Relaxed structures from a DFT study of self-trapped holes (a peroxide at charge +2) in amorphous Ga-Zn oxide (Ga:Zn = 1:5)

They can include metastable forms and reference structures, such as a clean host or a free molecule. Learned potentials proposed many of the starting structures, and made any amorphous part.

A periodic cell (Ga12O78Zn60, charge +2), relaxed in r2SCAN:
150
Lattice="12.428 0 0 0 12.428 0 0 0 12.428" pbc="T T T"
O 4.897 0.887 0
O 2.889 3.538 0.078
Zn 3.111 1.679 0.225
O 5.835 7.662 0.153
Zn 4.872 9.316 0.294
O 0.13 8.135 0.403
Zn 5.83 5.664 0.545
O 9.846 3.457 0.618
O 0.643 11.571 0.583
O 6.23 3.617 0.672
Zn 2.65 11.445 0.813
Zn 6.553 12.189 0.818
Zn 7.584 7.788 1.012
O 8.624 11.757 1.054
Zn 8.107 2.753 1.163
O 0.065 4.927 1.243
Zn 9.483 5.39 1.216
Zn 1.865 4.364 1.416
Zn 0.175 9.794 1.374
Ga 9.205 10.067 1.37
O 7.723 5.958 1.595
O 2.344 6.978 1.564
O 3.822 10.167 1.662
O 2.523 0.76 1.793
Zn 0.365 6.796 1.893
Zn 11.241 3.62 1.997
Zn 0.604 0.547 2.057
O 10.844 10.134 2.119
Zn 5.158 3.517 2.269
O 8.025 9.142 2.416
O 5.178 5.415 2.474
Zn 2.751 8.711 2.5
O 6.33 12.313 2.728
O 12.222 2.195 2.771
Zn 8.347 0.167 2.864
O 8.048 2.138 2.978
Zn 3.44 6.072 2.97
O 1.104 9.538 3.11
O 2.436 4.378 3.235
O 10.025 4.671 3.189
Zn 4.916 11.02 3.155
Zn 6.955 5.583 3.422
O 11.78 7.049 3.44
Zn 3.275 1.07 3.612
Ga 11.099 10.913 3.749
O 4.731 2.473 3.759
O 0.102 12.113 3.777
Zn 6.405 1.529 4.036
Zn 0.922 3.301 4.014
O 3.563 7.727 3.967
Zn 11.21 1.185 4.126
Ga 7.651 8.995 4.149
O 9.729 12.111 4.108
Zn 8.903 3.358 4.318
Zn 1.772 11.033 4.294
O 3.55 11.756 4.278
Ga 11.005 5.716 4.403
O 6.979 7.269 4.42
O 6.008 9.872 4.399
Zn 0.1 8.429 4.561
Zn 3.481 3.622 4.8
Zn 5.242 8.038 4.824
O 2.15 2.069 4.897
O 7.403 4.402 4.924
O 12.243 4.453 5.132
O 11.297 9.83 5.177
O 10.116 2.119 5.356
O 7.16 0.588 5.523
Zn 6.453 11.303 5.581
Zn 2.667 8.108 5.688
O 8.541 9.031 5.745
O 10.17 6.497 5.828
O 1.902 9.883 5.848
Zn 8.329 6.934 5.895
Zn 9.042 0.538 5.999
O 0.947 7.324 5.978
O 2.922 4.69 6.264
Zn 1.122 5.391 6.338
Zn 11.394 3.174 6.457
Ga 10.008 9.853 6.472
O 4.377 7.909 6.574
Zn 2.016 1.525 6.72
Zn 7.029 4.371 6.82
O 7.155 6.389 7.306
O 5.985 10.775 7.343
O 9.244 11.374 7.266
O 1.137 12.327 7.348
Ga 1.889 10.691 7.428
O 10.079 4.11 7.471
Zn 5.086 6.406 7.467
O 0.501 2.639 7.6
Zn 10.555 5.922 7.677
Zn 0.275 7.752 7.734
O 3.743 1.562 7.817
O 7.571 2.784 7.846
Zn 3.568 3.756 7.785
O 11.053 9.105 7.876
Zn 4.958 9.233 7.881
Zn 4.628 12.202 7.904
O 5.29 4.588 7.983
O 0.114 5.8 8.087
Zn 12.212 0.938 8.285
O 10.292 1.394 8.334
O 3.512 10.623 8.383
Ga 9.274 2.922 8.537
Zn 7.46 10.964 8.576
Zn 6.355 1.826 8.821
O 1.202 9.412 8.77
Zn 0.512 4.055 9.032
O 9.392 6.698 9.047
Ga 7.371 7.164 9.007
Zn 9.889 12.125 9.046
O 5.444 7.725 9.053
O 7.854 9.006 9.324
Ga 11.98 10.031 9.298
O 5.923 0.075 9.358
Zn 9.749 8.536 9.37
O 2.539 3.69 9.511
O 11.863 11.828 9.614
Zn 3.375 1.895 9.717
Zn 5.793 4.682 9.891
Zn 2.782 9.898 10.034
O 5.296 2.764 10.228
O 8.546 11.494 10.222
O 9.151 3.47 10.302
O 7.193 5.897 10.388
Zn 9.092 5.437 10.564
O 11.029 9.263 10.604
O 12.039 3.661 10.722
Zn 4.865 7.395 10.835
O 2.432 0.628 10.945
Zn 5.08 11.956 10.964
Ga 2.865 4.709 11.053
Zn 7.755 9.875 11.121
O 4.518 5.508 11.216
O 1.516 5.938 11.173
O 3.037 11.686 11.183
Ga 10.532 2.854 11.373
O 3.364 8.716 11.37
Zn 12.195 12.281 11.488
Zn 8.985 0.226 11.738
O 10.725 1.054 11.66
Zn 12.183 5.312 11.735
Ga 5.967 2.281 11.857
O 10.337 6.102 11.994
Zn 10.782 7.999 12.016
O 6.133 10.652 11.971
Zn 1.952 7.562 12.12
O 7.539 1.409 12.236
O 8.934 8.876 12.387

A periodic cell (Ga12O78Zn60, charge +2), relaxed in HSE06:
150
Lattice="12.428 0 0 0 12.428 0 0 0 12.428" pbc="T T T"
O 4.894 0.903 0.003
O 2.879 3.546 0.076
Zn 3.104 1.689 0.224
O 5.838 7.669 0.153
Zn 4.867 9.322 0.28
O 0.129 8.143 0.409
O 9.844 3.455 0.614
Zn 5.842 5.673 0.554
O 0.641 11.567 0.578
O 6.23 3.618 0.68
Zn 2.651 11.453 0.813
Zn 6.556 12.195 0.818
Zn 7.584 7.797 1.012
O 8.628 11.754 1.054
Zn 8.103 2.752 1.163
O 0.058 4.929 1.246
Zn 9.488 5.39 1.218
Zn 1.87 4.404 1.409
Zn 0.166 9.8 1.386
Ga 9.203 10.069 1.376
O 7.731 5.968 1.596
O 2.334 6.962 1.569
O 3.814 10.157 1.654
O 2.518 0.765 1.784
Zn 0.348 6.801 1.891
Zn 11.24 3.613 1.991
Zn 0.607 0.545 2.059
O 10.836 10.138 2.126
Zn 5.145 3.53 2.273
O 8.034 9.142 2.422
O 5.181 5.421 2.477
Zn 2.747 8.702 2.5
O 6.33 12.302 2.723
O 12.219 2.193 2.77
Zn 8.346 0.164 2.862
O 8.048 2.131 2.976
Zn 3.445 6.077 2.978
O 1.102 9.526 3.114
O 2.446 4.376 3.227
O 10.03 4.665 3.185
Zn 4.912 11.012 3.151
Zn 6.958 5.596 3.426
O 11.772 7.04 3.446
Zn 3.273 1.069 3.609
O 4.734 2.466 3.753
Ga 11.102 10.913 3.75
O 0.1 12.106 3.77
Zn 6.402 1.516 4.026
Zn 0.929 3.302 4.003
O 3.571 7.732 3.966
Zn 11.202 1.179 4.11
Ga 7.653 8.992 4.147
O 9.734 12.108 4.102
Zn 8.9 3.356 4.314
Zn 1.768 11.02 4.301
O 3.543 11.752 4.26
Ga 11.003 5.706 4.401
O 6.978 7.278 4.425
O 6.02 9.876 4.396
Zn 0.088 8.419 4.562
Zn 3.472 3.605 4.797
Zn 5.243 8.059 4.827
O 2.144 2.062 4.895
O 7.403 4.404 4.922
O 12.245 4.45 5.125
O 11.298 9.833 5.175
O 10.122 2.115 5.352
O 7.162 0.577 5.511
Zn 6.453 11.295 5.598
Zn 2.675 8.117 5.683
O 8.556 9.034 5.73
O 10.16 6.473 5.823
Zn 8.328 6.944 5.897
O 1.914 9.888 5.862
Zn 9.04 0.538 5.986
O 0.958 7.33 5.979
O 2.915 4.674 6.26
Zn 1.121 5.394 6.33
Zn 11.396 3.175 6.453
Ga 10.014 9.853 6.467
O 4.382 7.911 6.573
Zn 2.009 1.525 6.724
Zn 7.033 4.37 6.82
O 7.164 6.393 7.314
O 9.246 11.365 7.261
Ga 1.888 10.692 7.438
O 5.983 10.773 7.355
O 1.136 12.321 7.355
O 10.1 4.097 7.49
Zn 5.108 6.421 7.477
O 0.498 2.633 7.605
Zn 10.556 5.911 7.672
Zn 0.302 7.749 7.741
O 3.74 1.566 7.815
Zn 3.571 3.774 7.79
O 7.577 2.787 7.852
O 11.055 9.107 7.869
Zn 4.947 9.233 7.885
Zn 4.62 12.197 7.925
O 5.293 4.595 7.982
O 0.118 5.804 8.085
Zn 12.206 0.933 8.282
O 10.288 1.386 8.338
O 3.505 10.62 8.392
Ga 9.277 2.913 8.538
Zn 7.478 10.943 8.562
Zn 6.345 1.847 8.827
O 1.197 9.416 8.774
Zn 0.51 4.052 9.033
O 9.391 6.689 9.04
Ga 7.377 7.162 9.014
Zn 9.893 12.116 9.041
O 5.453 7.731 9.059
O 7.862 9 9.328
Ga 11.974 10.021 9.294
O 5.912 0.094 9.356
Zn 9.754 8.521 9.35
O 2.543 3.701 9.513
O 11.858 11.81 9.618
Zn 3.377 1.906 9.71
Zn 5.788 4.692 9.891
Zn 2.767 9.907 10.045
O 5.301 2.775 10.241
O 8.543 11.499 10.217
O 9.157 3.464 10.298
O 7.196 5.9 10.387
Zn 9.093 5.433 10.558
O 11.033 9.236 10.587
O 12.033 3.656 10.723
Zn 4.859 7.392 10.837
O 2.451 0.617 10.941
Zn 5.096 11.975 10.971
Ga 2.864 4.711 11.053
Zn 7.766 9.883 11.121
O 4.513 5.51 11.215
O 1.516 5.934 11.179
O 3.041 11.715 11.181
Ga 10.528 2.853 11.372
O 3.358 8.713 11.366
Zn 12.174 12.276 11.492
Zn 8.975 0.23 11.739
O 10.716 1.056 11.656
Zn 12.181 5.3 11.739
Ga 5.964 2.291 11.868
O 10.335 6.102 11.993
Zn 10.783 7.998 12.018
O 6.133 10.658 11.971
Zn 1.945 7.556 12.126
O 7.529 1.409 12.24
O 8.939 8.887 12.394

A periodic cell (Ga12O78Zn60, charge +1, net moment 1 μB), relaxed in r2SCAN:
150
Lattice="12.428 0 0 0 12.428 0 0 0 12.428" pbc="T T T"
Zn 2.975 1.667 0.12
O 5.853 7.661 0.175
O 3.141 3.597 0.317
Zn 4.858 9.314 0.261
O 0.154 8.122 0.413
O 9.814 3.45 0.621
Zn 5.879 5.642 0.562
O 0.622 11.565 0.595
O 6.228 3.594 0.687
Zn 2.65 11.438 0.735
Zn 6.556 12.185 0.755
Zn 7.588 7.789 1.032
O 8.658 11.741 1.071
Zn 8.045 2.765 1.18
Zn 9.478 5.371 1.237
O 0.031 4.922 1.292
Zn 1.9 4.616 1.386
Zn 0.184 9.821 1.35
Ga 9.224 10.054 1.381
O 7.724 5.952 1.614
O 2.308 6.892 1.621
O 3.805 10.125 1.658
O 2.523 0.744 1.761
Zn 0.296 6.822 1.915
Zn 4.72 3.543 1.985
Zn 11.223 3.568 1.989
Zn 0.609 0.512 2.053
O 10.854 10.056 2.154
O 8.035 9.139 2.429
O 5.146 5.389 2.462
Zn 2.738 8.689 2.492
O 6.305 12.312 2.659
O 12.212 2.162 2.773
Zn 8.32 0.141 2.874
O 8.085 2.118 2.983
Zn 3.47 6.084 3.067
O 1.097 9.508 3.118
Zn 4.912 11.004 3.107
O 2.455 4.387 3.24
O 10.04 4.64 3.202
Zn 6.886 5.529 3.421
Zn 3.296 1.051 3.547
O 11.754 7.042 3.481
O 4.689 2.505 3.625
Ga 11.104 10.892 3.756
O 0.106 12.092 3.792
Zn 6.362 1.589 3.908
Zn 0.937 3.299 3.951
O 3.567 7.76 3.987
Zn 11.199 1.163 4.125
O 9.729 12.093 4.105
Ga 7.654 8.989 4.162
Zn 8.906 3.34 4.325
Zn 1.789 11.017 4.278
O 3.567 11.747 4.266
Ga 11.022 5.672 4.42
O 6.966 7.257 4.404
O 6.015 9.884 4.391
Zn 0.098 8.424 4.579
O 2.144 2.039 4.843
Zn 3.497 3.587 4.793
Zn 5.253 8.065 4.838
O 7.438 4.424 4.945
O 12.283 4.426 5.145
O 11.296 9.824 5.199
O 7.136 0.616 5.405
O 10.129 2.107 5.377
Zn 6.38 11.36 5.558
Zn 2.675 8.131 5.708
O 8.558 8.994 5.748
O 10.172 6.45 5.835
Zn 8.329 6.88 5.852
O 1.89 9.892 5.861
Zn 8.994 0.542 5.979
O 0.971 7.305 5.982
O 2.939 4.572 6.32
Zn 1.177 5.368 6.354
Zn 11.43 3.151 6.467
Ga 9.994 9.865 6.484
Zn 1.972 1.501 6.634
O 4.387 7.91 6.583
Zn 7.024 4.345 6.827
O 7.184 6.388 7.308
O 5.972 10.815 7.326
O 9.222 11.393 7.26
O 1.16 12.325 7.393
O 10.173 4.099 7.532
Zn 5.116 6.414 7.477
Ga 1.901 10.678 7.455
O 0.536 2.619 7.657
Zn 10.581 5.931 7.681
Zn 0.281 7.776 7.727
O 7.614 2.725 7.79
O 3.598 1.532 7.901
Zn 3.647 3.689 7.881
O 11.067 9.136 7.882
Zn 4.975 9.254 7.88
O 5.331 4.599 7.981
Zn 4.599 12.218 7.99
O 0.149 5.823 8.096
Zn 12.194 0.922 8.3
O 10.294 1.385 8.36
O 3.519 10.597 8.397
Ga 9.288 2.917 8.537
Zn 7.43 11.017 8.604
O 1.211 9.39 8.783
Zn 6.428 1.804 8.876
O 9.43 6.72 9.038
Ga 7.409 7.208 8.982
O 5.48 7.747 9.041
Zn 0.515 4.11 9.057
Zn 9.9 12.107 9.065
O 7.878 9.045 9.311
Ga 12.003 10.045 9.334
O 5.955 0.044 9.38
Zn 9.765 8.565 9.365
Zn 2.602 1.718 9.528
O 2.528 3.717 9.562
O 11.863 11.831 9.616
Zn 5.934 4.702 9.893
Zn 2.786 9.834 10.08
O 5.537 2.86 10.2
O 9.13 3.491 10.296
O 8.566 11.51 10.257
O 7.244 5.992 10.401
Zn 9.125 5.465 10.559
O 11.068 9.21 10.604
O 12.005 3.685 10.715
Zn 4.947 7.361 10.832
Zn 4.959 11.946 10.945
O 1.815 1.031 11.061
Ga 2.99 4.628 11.131
Zn 7.762 9.897 11.131
O 4.605 5.484 11.221
O 3.1 11.366 11.238
Zn 0.04 0.131 11.417
Ga 10.504 2.859 11.372
O 1.59 5.797 11.358
O 3.39 8.558 11.351
O 10.78 1.077 11.656
Zn 9.056 0.234 11.784
Ga 5.974 2.279 11.84
Zn 12.181 5.281 11.782
O 6.124 10.655 11.949
O 10.347 6.098 12.018
Zn 10.789 7.995 12.034
Zn 1.976 7.509 12.162
O 4.806 0.939 12.327
O 7.528 1.36 12.268
O 8.943 8.871 12.391

A periodic cell (Ga12O78Zn60, charge +1, net moment 1 μB), relaxed in r2SCAN:
150
Lattice="12.428 0 0 0 12.428 0 0 0 12.428" pbc="T T T"
Zn 2.967 1.67 0.087
O 5.846 7.668 0.16
O 3.133 3.597 0.299
Zn 4.857 9.327 0.256
O 0.128 8.132 0.432
Zn 5.876 5.642 0.539
O 9.803 3.44 0.639
O 0.624 11.569 0.592
O 6.22 3.6 0.675
Zn 2.66 11.449 0.728
Zn 6.546 12.192 0.78
Zn 7.579 7.79 1.025
O 8.654 11.746 1.103
Zn 8.024 2.769 1.193
Zn 9.473 5.372 1.234
Zn 1.901 4.668 1.344
O 0.017 4.945 1.319
Zn 0.17 9.837 1.36
Ga 9.22 10.056 1.397
O 7.718 5.954 1.606
O 2.282 6.916 1.645
O 2.523 0.758 1.743
O 3.817 10.14 1.663
Zn 0.27 6.843 1.943
Zn 4.683 3.55 1.959
Zn 11.225 3.573 1.991
Zn 0.616 0.513 2.059
O 10.845 10.078 2.181
O 5.133 5.396 2.432
O 8.022 9.134 2.428
Zn 2.743 8.712 2.497
O 6.312 12.32 2.689
O 12.207 2.165 2.773
Zn 8.324 0.147 2.91
O 8.086 2.126 2.994
Zn 3.469 6.096 3.061
O 1.096 9.523 3.118
Zn 4.92 11.007 3.132
O 2.477 4.383 3.199
O 10.035 4.646 3.189
Zn 6.856 5.533 3.403
Zn 3.313 1.061 3.522
O 11.71 7.067 3.507
O 4.704 2.515 3.614
Ga 11.101 10.925 3.778
O 0.109 12.113 3.802
Zn 6.373 1.607 3.939
Zn 0.963 3.305 3.914
O 3.586 7.772 3.978
Zn 11.176 1.196 4.127
O 9.743 12.139 4.147
Ga 7.658 8.975 4.162
Zn 8.889 3.372 4.309
Zn 1.783 11.036 4.287
O 3.561 11.761 4.262
Ga 11.03 5.653 4.413
O 6.947 7.252 4.398
O 6.042 9.902 4.421
Zn 0.103 8.454 4.572
O 2.159 2.047 4.821
Zn 3.508 3.594 4.778
O 7.396 4.421 4.933
Zn 5.255 8.088 4.858
O 12.317 4.431 5.131
O 11.302 9.848 5.213
O 7.169 0.652 5.449
O 10.133 2.189 5.392
Zn 6.43 11.383 5.58
Zn 2.675 8.116 5.688
O 8.603 8.926 5.723
Zn 8.3 6.848 5.843
O 1.912 9.88 5.846
O 10.091 6.235 5.862
O 0.961 7.314 5.957
Zn 9.02 0.622 6.103
O 2.958 4.593 6.298
Zn 11.498 3.149 6.435
Zn 1.203 5.388 6.358
Ga 9.989 9.852 6.488
Zn 1.992 1.451 6.594
O 4.374 7.909 6.59
Zn 6.967 4.36 6.808
O 7.157 6.389 7.313
O 5.966 10.81 7.328
O 9.174 11.339 7.278
O 1.135 12.28 7.322
Ga 1.915 10.66 7.443
Zn 5.088 6.408 7.486
O 0.581 2.538 7.66
Zn 10.615 5.92 7.695
Zn 0.324 7.791 7.728
O 7.707 2.799 7.768
O 3.572 1.52 7.888
Zn 3.609 3.691 7.879
O 10.625 4.021 7.909
O 11.067 9.115 7.876
Zn 4.965 9.256 7.882
O 5.311 4.586 7.974
Zn 4.605 12.238 7.999
O 0.201 5.867 8.094
Zn 12.158 0.861 8.215
O 10.214 1.287 8.187
O 3.522 10.608 8.402
Ga 9.369 2.901 8.552
Zn 7.432 11 8.6
O 1.215 9.392 8.78
Zn 6.523 1.828 8.853
Zn 0.295 4.071 8.998
O 9.421 6.683 9.022
Ga 7.391 7.201 8.989
O 5.466 7.745 9.047
Zn 9.891 12.068 9.082
O 7.882 9.026 9.322
Ga 11.998 10.032 9.322
O 5.997 0.074 9.353
Zn 9.769 8.527 9.356
Zn 2.496 1.75 9.473
O 2.493 3.727 9.542
O 11.853 11.823 9.592
Zn 5.92 4.707 9.885
Zn 2.789 9.855 10.088
O 5.603 2.855 10.173
O 9.122 3.439 10.312
O 8.56 11.5 10.277
O 7.243 5.981 10.405
Zn 9.115 5.432 10.551
O 11.066 9.191 10.592
O 12.017 3.654 10.771
Zn 4.908 7.364 10.832
Zn 4.986 11.976 10.925
O 1.798 1.022 11.038
Ga 2.965 4.621 11.102
Zn 7.757 9.887 11.137
O 4.584 5.481 11.196
O 3.12 11.388 11.233
Zn 0.036 0.126 11.407
Ga 10.499 2.847 11.408
O 1.588 5.794 11.431
O 3.37 8.569 11.362
O 10.765 1.054 11.623
Zn 9.04 0.222 11.806
Ga 5.984 2.283 11.827
Zn 12.173 5.279 11.796
O 6.124 10.671 11.95
O 10.335 6.088 12.006
Zn 10.777 7.99 12.037
Zn 1.957 7.53 12.184
O 4.806 0.953 12.315
O 7.523 1.354 12.29
O 8.946 8.876 12.402

A periodic cell (Ga12O78Zn60, charge +1, net moment 1 μB), relaxed in HSE06:
150
Lattice="12.428 0 0 0 12.428 0 0 0 12.428" pbc="T T T"
Zn 2.982 1.672 0.093
O 5.844 7.676 0.157
Zn 4.851 9.336 0.242
O 3.117 3.599 0.286
O 0.125 8.138 0.438
Zn 5.88 5.652 0.543
O 9.808 3.44 0.635
O 0.619 11.563 0.6
O 6.227 3.601 0.689
Zn 2.649 11.456 0.745
Zn 6.552 12.197 0.78
Zn 7.575 7.798 1.02
O 8.659 11.741 1.103
Zn 8.034 2.764 1.198
Zn 9.475 5.374 1.23
Zn 1.909 4.67 1.349
O 0.024 4.943 1.317
Zn 0.157 9.835 1.377
Ga 9.218 10.055 1.404
O 7.725 5.964 1.604
O 2.282 6.914 1.639
O 2.517 0.768 1.742
O 3.811 10.137 1.655
Zn 0.271 6.84 1.939
Zn 4.709 3.555 1.984
Zn 11.228 3.576 1.985
Zn 0.615 0.517 2.064
O 10.835 10.082 2.192
O 5.137 5.402 2.433
O 8.028 9.132 2.431
Zn 2.742 8.71 2.499
O 6.314 12.314 2.688
O 12.201 2.168 2.776
Zn 8.326 0.148 2.905
O 8.087 2.122 2.998
Zn 3.472 6.103 3.05
O 1.096 9.514 3.124
Zn 4.917 11.005 3.128
O 2.48 4.388 3.204
O 10.039 4.644 3.186
Zn 6.862 5.546 3.403
Zn 3.306 1.064 3.527
O 11.715 7.055 3.509
O 4.705 2.508 3.623
Ga 11.102 10.927 3.783
O 0.105 12.109 3.798
Zn 6.375 1.595 3.94
Zn 0.964 3.307 3.915
O 3.592 7.773 3.973
Zn 11.167 1.193 4.116
O 9.745 12.136 4.143
Ga 7.656 8.97 4.157
O 3.555 11.76 4.247
Zn 8.888 3.374 4.309
Zn 1.779 11.028 4.295
Ga 11.026 5.65 4.41
O 6.947 7.258 4.404
O 6.051 9.902 4.414
Zn 0.093 8.446 4.575
O 2.15 2.046 4.825
Zn 3.495 3.586 4.78
O 7.392 4.421 4.93
Zn 5.254 8.102 4.857
O 12.311 4.432 5.128
O 11.3 9.851 5.213
O 10.136 2.185 5.39
O 7.165 0.639 5.45
Zn 6.43 11.37 5.593
Zn 2.683 8.124 5.681
O 8.614 8.931 5.707
O 10.081 6.221 5.853
Zn 8.298 6.862 5.851
O 1.926 9.885 5.857
O 0.972 7.322 5.962
Zn 9.016 0.62 6.089
O 2.948 4.587 6.301
Zn 11.492 3.154 6.434
Zn 1.196 5.393 6.352
Ga 9.99 9.853 6.483
Zn 1.99 1.456 6.605
O 4.378 7.908 6.587
Zn 6.971 4.361 6.809
O 7.162 6.393 7.322
O 5.961 10.799 7.334
O 9.175 11.333 7.274
O 1.13 12.275 7.317
Ga 1.91 10.662 7.447
Zn 5.104 6.419 7.497
O 0.572 2.531 7.661
Zn 10.606 5.911 7.687
Zn 0.348 7.787 7.737
O 7.715 2.804 7.774
O 3.578 1.515 7.877
Zn 3.604 3.703 7.883
O 10.627 4.015 7.915
O 11.059 9.114 7.869
Zn 4.951 9.25 7.885
O 5.31 4.589 7.971
Zn 4.604 12.229 7.997
O 0.191 5.869 8.09
Zn 12.15 0.85 8.203
O 10.213 1.284 8.189
O 3.512 10.607 8.407
Ga 9.373 2.894 8.552
Zn 7.435 10.99 8.595
O 1.204 9.399 8.777
Zn 6.517 1.845 8.858
Zn 0.269 4.064 8.991
O 9.415 6.675 9.016
Ga 7.388 7.197 9.001
O 5.467 7.744 9.055
Zn 9.891 12.065 9.076
O 5.994 0.083 9.337
Zn 9.765 8.515 9.339
O 7.88 9.021 9.329
Ga 11.983 10.021 9.311
Zn 2.518 1.753 9.476
O 2.507 3.716 9.551
O 11.847 11.806 9.587
Zn 5.905 4.716 9.886
Zn 2.775 9.874 10.092
O 5.624 2.861 10.192
O 9.135 3.433 10.308
O 8.559 11.506 10.274
O 7.245 5.976 10.405
Zn 9.116 5.428 10.546
O 11.068 9.166 10.573
O 12.012 3.652 10.771
Zn 4.886 7.365 10.837
Zn 5.01 12.004 10.928
O 1.847 0.948 11.03
Ga 2.958 4.624 11.103
Zn 7.764 9.896 11.139
O 4.574 5.483 11.196
O 3.105 11.441 11.232
Zn 0.034 0.102 11.407
Ga 10.502 2.844 11.407
O 1.586 5.801 11.411
O 3.36 8.587 11.36
O 10.772 1.055 11.621
Zn 9.046 0.221 11.809
Ga 5.998 2.294 11.841
Zn 12.177 5.271 11.798
O 6.119 10.679 11.946
O 10.337 6.089 12.004
Zn 10.778 7.99 12.035
Zn 1.95 7.527 12.177
O 4.824 0.965 12.322
O 7.531 1.358 12.295
O 8.951 8.887 12.407
